Relaxed surfaces of InO5Zn3Au (P3m1)

Miller indices refer to the conventional cell with roughly a = 3.3 Å, c = 14.0 Å. A slab's termination, or an adsorbate's site, needn't be the most stable one. Unless it was free, the lattice is the bulk crystal's, which may come from another functional.

A (10-11) slab (4 Au, 4 In, 20 O and 12 Zn atoms), relaxed in r2SCAN with the first 18 atoms held:
40
Lattice="3.2651 0 0 1.6326 14.2793 0 0 0 24.9019" pbc="T T F"
Zn 3.265 4.796 10.333
O 1.633 0.139 10.354
Zn 1.633 2.064 10.743
In 1.633 13.158 11.061
O 1.633 5.163 11.369
Zn 3.265 9.969 11.378
Au 1.633 7.194 11.779
O 3.265 11.894 11.767
O 1.633 9.221 12.188
O 1.633 2.3 12.713
Zn 1.633 4.237 13.105
O 1.633 13.859 13.125
Zn 3.265 1.504 13.514
In 3.265 12.598 13.832
O 3.265 4.603 14.14
Zn 1.633 9.409 14.15
O 1.633 11.334 14.538
Au 3.265 6.634 14.551
O 1.633 3.349 7.232
O 3.265 0.612 7.49
Zn 3.265 2.521 7.811
Zn 1.633 5.052 7.853
In 3.265 13.906 8.259
O 3.265 5.788 8.56
Zn 1.633 10.647 8.893
O 1.633 12.507 8.87
Au 3.265 7.774 8.992
O 3.265 9.795 9.357
O 3.265 2.861 9.926
O 3.265 8.672 14.91
O 3.265 1.723 15.498
Zn 1.633 0.876 15.956
Zn 3.265 3.774 15.995
O 3.265 13.258 16.011
In 1.633 11.822 16.632
O 1.633 4.035 16.879
Zn 3.265 8.819 17.055
Au 1.633 6.055 17.168
O 3.265 10.788 17.324
O 1.633 8.021 17.552

A (11-20) slab (7 Au, 7 In, 35 O and 21 Zn atoms), relaxed in r2SCAN:
70
Lattice="5.6554 0 0 0 13.9965 0 0 0 24.1354" pbc="T T F"
O 3.914 1.033 7.108
O 3.733 10.396 7.139
O 1.68 12.925 7.104
O 3.812 6.34 7.159
Au 3.731 8.362 7.208
O 1.939 3.673 7.261
In 5.621 13.967 7.29
Zn 2.164 5.533 7.418
Zn 2.034 11.08 7.383
Zn 3.607 2.859 7.467
Zn 4.743 5.719 8.72
In 2.796 13.974 8.71
O 0.953 1.11 8.809
Zn 0.921 3.09 8.814
O 4.714 3.7 8.815
O 0.978 6.223 8.798
Au 0.964 8.295 8.811
O 0.922 10.369 8.8
Zn 4.678 10.845 8.756
O 4.641 12.854 8.821
O 3.744 1.091 10.394
O 3.805 6.199 10.424
O 3.746 10.354 10.441
O 1.858 12.907 10.406
In 5.624 13.987 10.446
Zn 3.763 3.067 10.462
O 1.887 3.686 10.454
Zn 1.913 5.671 10.453
Au 3.772 8.277 10.451
Zn 1.87 10.933 10.45
In 2.8 0.007 12.068
O 0.917 1.089 12.068
Zn 0.945 3.06 12.068
O 4.721 3.673 12.068
Zn 4.73 5.663 12.068
O 0.957 6.231 12.068
Au 0.934 8.305 12.068
O 0.913 10.379 12.068
Zn 4.678 10.924 12.068
O 4.675 12.901 12.068
O 3.744 1.091 13.741
Zn 3.763 3.067 13.673
O 1.887 3.686 13.682
Zn 1.913 5.671 13.683
O 3.805 6.199 13.711
Au 3.772 8.277 13.684
O 3.746 10.354 13.695
Zn 1.87 10.933 13.685
O 1.858 12.907 13.729
In 5.624 13.987 13.69
O 0.953 1.11 15.327
Zn 0.921 3.09 15.322
O 4.714 3.7 15.321
O 0.978 6.223 15.338
Au 0.964 8.295 15.324
O 0.922 10.369 15.335
O 4.641 12.854 15.314
Zn 4.743 5.719 15.416
Zn 4.678 10.845 15.379
In 2.796 13.974 15.425
Zn 3.607 2.859 16.668
Zn 2.164 5.533 16.718
Zn 2.034 11.08 16.752
In 5.621 13.967 16.845
O 1.939 3.673 16.875
Au 3.731 8.362 16.927
O 3.914 1.033 17.028
O 3.812 6.34 16.977
O 3.733 10.396 16.996
O 1.68 12.925 17.031

A (10-12) slab (8 Au, 8 In, 40 O and 24 Zn atoms), relaxed in r2SCAN with the first 38 atoms held:
80
Lattice="6.5303 0 0 0 15.0959 0 0 0 24.8271" pbc="T T F"
O 0 13.285 10.493
O 3.265 13.285 10.493
O 1.633 0.94 10.588
O 4.898 0.94 10.588
Au 1.633 5.922 10.568
Au 4.898 5.922 10.568
Zn 0 8.723 10.683
Zn 3.265 8.723 10.683
In 1.633 11.917 10.957
In 4.898 11.917 10.957
Zn 0 0.011 11.229
Zn 3.265 0.011 11.229
Zn 1.633 2.771 11.328
Zn 4.898 2.771 11.328
O 1.633 7.839 11.343
O 4.898 7.839 11.343
O 0 10.544 11.419
O 3.265 10.544 11.419
O 0 2.942 12.414
O 3.265 2.942 12.414
O 1.633 12.226 13.115
O 4.898 12.226 13.115
Au 0 4.863 13.19
Au 3.265 4.863 13.19
O 0 14.976 13.21
O 3.265 14.976 13.21
Zn 1.633 7.664 13.305
Zn 4.898 7.664 13.305
In 0 10.858 13.579
In 3.265 10.858 13.579
Zn 0 1.712 13.95
Zn 3.265 1.712 13.95
Zn 1.633 14.047 13.851
Zn 4.898 14.047 13.851
O 0 6.78 13.964
O 3.265 6.78 13.964
O 1.633 9.485 14.041
O 4.898 9.485 14.041
O 0 5.205 7.273
O 1.641 14.34 7.822
O 4.889 14.34 7.822
Au 0 6.976 7.989
O 3.265 2.052 8.109
O 0 1.967 8.169
In 0 13.232 8.347
In 3.265 13.209 8.346
Au 3.265 6.448 8.44
Zn 1.662 9.838 8.405
Zn 4.868 9.838 8.405
Zn 1.647 1.124 8.471
Zn 4.883 1.124 8.471
Zn 0 3.8 8.487
O 3.265 8.92 8.686
O 0 8.973 8.697
O 1.627 11.699 8.696
O 4.903 11.699 8.696
Zn 3.265 3.759 8.833
O 1.589 4.037 9.832
O 4.941 4.037 9.832
O 1.619 1.764 15.113
O 4.911 1.764 15.113
Au 1.626 3.756 15.784
Au 4.905 3.756 15.784
O 0 11.013 15.85
O 1.557 13.837 15.8
O 4.974 13.837 15.8
O 3.265 11.164 15.931
Zn 0 6.525 16.068
Zn 3.265 6.505 16.054
Zn 0 12.846 16.067
In 1.644 9.557 16.19
In 4.886 9.557 16.19
O 1.63 5.632 16.443
O 4.9 5.632 16.443
Zn 1.939 0.566 16.508
Zn 4.592 0.566 16.508
Zn 3.265 13.063 16.465
O 0 8.41 16.689
O 3.265 8.402 16.679
O 3.265 14.917 17.578

A (11-21) slab (7 Au, 7 In, 35 O and 21 Zn atoms), relaxed in r2SCAN with the first 26 atoms held:
70
Lattice="5.6554 0 0 2.8277 14.0914 0 0 0 25.4635" pbc="T T F"
O 0.943 0.519 10.667
Zn 0.943 2.47 10.895
O 4.713 3.087 10.967
Zn 4.713 5.05 11.196
O 6.598 5.61 11.261
Au 6.598 7.668 11.501
O 6.598 9.722 11.741
Zn 4.713 10.291 11.807
O 4.713 12.241 12.035
In 2.828 13.334 12.162
O 3.77 0.33 12.289
Zn 3.77 2.281 12.517
O 1.885 2.898 12.589
Zn 1.885 4.86 12.817
O 3.77 5.421 12.883
Au 3.77 7.479 13.123
O 3.77 9.533 13.362
Zn 7.541 10.101 13.429
O 7.541 12.052 13.656
In 5.655 13.145 13.784
O 0.943 0.141 13.911
Zn 0.943 2.092 14.138
O 4.713 2.709 14.21
Zn 4.713 4.671 14.439
O 6.598 5.232 14.504
Au 6.598 7.29 14.744
O 7.368 12.993 7.069
O 1.14 0.884 7.395
In 5.689 13.95 7.354
O 4.727 3.441 7.799
Zn 0.749 2.627 7.907
O 6.626 6.017 7.997
Zn 4.943 5.258 8.167
Au 6.583 7.998 8.35
O 6.611 9.991 8.551
In 2.778 13.653 8.74
Zn 4.955 10.744 8.811
O 4.656 12.601 8.777
O 3.791 0.747 9.124
Zn 3.724 2.674 9.274
O 1.869 3.307 9.364
Zn 1.892 5.286 9.507
O 3.78 5.818 9.637
Au 3.785 7.864 9.882
O 3.774 9.909 10.124
Zn 7.556 10.512 10.128
O 7.525 12.443 10.414
In 5.643 13.558 10.533
Zn 4.764 9.939 14.954
O 6.624 9.347 15.061
O 4.693 11.852 15.302
In 2.828 12.923 15.467
O 6.646 14.08 15.523
Zn 3.748 1.935 15.751
O 1.878 2.526 15.847
Zn 1.88 4.486 16.107
O 3.77 5.057 16.15
Au 3.635 7.113 16.245
O 3.7 9.209 16.53
Zn 7.515 9.853 16.809
In 5.681 12.829 16.939
O 7.392 11.759 16.964
Zn 0.756 1.552 17.1
O 3.938 13.806 17.214
O 4.744 2.346 17.383
Zn 4.971 4.202 17.423
Zn 5.042 8.77 17.698
O 1.014 4.879 17.796
Au 6.75 6.865 18.052
O 6.726 8.912 18.338

A (10-12) slab (12 Au, 12 In, 60 O and 36 Zn atoms), relaxed in r2SCAN with the first 57 atoms held:
120
Lattice="9.7954 0 0 0 15.0959 0 0 0 24.8271" pbc="T T F"
O 0 13.285 10.493
O 3.265 13.285 10.493
O 6.53 13.285 10.493
O 1.633 0.94 10.588
O 4.898 0.94 10.588
O 8.163 0.94 10.588
Au 1.633 5.922 10.568
Au 4.898 5.922 10.568
Au 8.163 5.922 10.568
Zn 0 8.723 10.683
Zn 3.265 8.723 10.683
Zn 6.53 8.723 10.683
In 1.633 11.917 10.957
In 4.898 11.917 10.957
In 8.163 11.917 10.957
Zn 0 0.011 11.229
Zn 3.265 0.011 11.229
Zn 6.53 0.011 11.229
Zn 1.633 2.771 11.328
Zn 4.898 2.771 11.328
Zn 8.163 2.771 11.328
O 1.633 7.839 11.343
O 4.898 7.839 11.343
O 8.163 7.839 11.343
O 0 10.544 11.419
O 3.265 10.544 11.419
O 6.53 10.544 11.419
O 0 2.942 12.414
O 3.265 2.942 12.414
O 6.53 2.942 12.414
O 1.633 12.226 13.115
O 4.898 12.226 13.115
O 8.163 12.226 13.115
Au 0 4.863 13.19
Au 3.265 4.863 13.19
Au 6.53 4.863 13.19
O 0 14.976 13.21
O 3.265 14.976 13.21
O 6.53 14.976 13.21
Zn 1.633 7.664 13.305
Zn 4.898 7.664 13.305
Zn 8.163 7.664 13.305
In 0 10.858 13.579
In 3.265 10.858 13.579
In 6.53 10.858 13.579
Zn 0 1.712 13.95
Zn 3.265 1.712 13.95
Zn 6.53 1.712 13.95
Zn 1.633 14.047 13.851
Zn 4.898 14.047 13.851
Zn 8.163 14.047 13.851
O 0 6.78 13.964
O 3.265 6.78 13.964
O 6.53 6.78 13.964
O 1.633 9.485 14.041
O 4.898 9.485 14.041
O 8.163 9.485 14.041
O 9.087 5.264 7.365
Au 7.059 5.825 7.549
O 1.637 14.305 7.817
O 4.9 14.291 7.797
O 8.161 14.324 7.823
Au 4.751 6.81 7.985
Au 9.613 7.054 8.038
O 3.263 1.943 8.053
O 6.52 1.959 8.108
O 9.794 2.007 8.141
In 0.001 13.195 8.349
In 3.27 13.175 8.349
In 6.537 13.181 8.348
Zn 4.9 1.046 8.447
Zn 1.803 9.814 8.41
Zn 4.968 9.783 8.43
Zn 8.205 9.828 8.419
Zn 1.605 1.074 8.46
Zn 8.171 1.092 8.485
Zn 9.671 3.826 8.534
Zn 6.517 3.693 8.736
O 3.353 8.823 8.692
O 0.108 8.992 8.694
O 6.61 8.963 8.745
O 1.652 11.668 8.694
O 4.898 11.669 8.697
O 8.196 11.698 8.689
Zn 3.211 3.554 8.913
O 4.862 4.038 9.826
O 1.567 4.061 9.767
O 8.127 4.024 9.868
O 4.911 1.845 15.101
O 8.148 1.844 15.101
O 1.634 1.716 15.155
Au 1.636 3.72 15.721
Au 4.893 3.835 15.73
Au 8.163 3.836 15.727
O 1.633 13.688 15.699
O 6.53 11.036 15.839
O 4.992 13.878 15.769
O 8.069 13.878 15.769
O 3.312 11.16 15.922
O 9.749 11.16 15.923
Zn 0.031 6.583 16.064
Zn 3.234 6.585 16.072
Zn 6.53 6.592 16.078
Zn 6.53 12.879 16.067
In 4.877 9.594 16.196
In 8.184 9.592 16.195
In 1.632 9.7 16.202
Zn 4.466 0.613 16.444
Zn 8.594 0.613 16.444
O 1.633 5.602 16.369
O 4.886 5.69 16.411
O 8.173 5.69 16.41
Zn 3.299 13.1 16.458
Zn 9.762 13.1 16.458
O 0.038 8.447 16.665
O 3.227 8.448 16.666
O 6.53 8.446 16.697
Zn 1.633 0.361 16.798
O 3.29 14.895 17.565
O 9.771 14.895 17.564
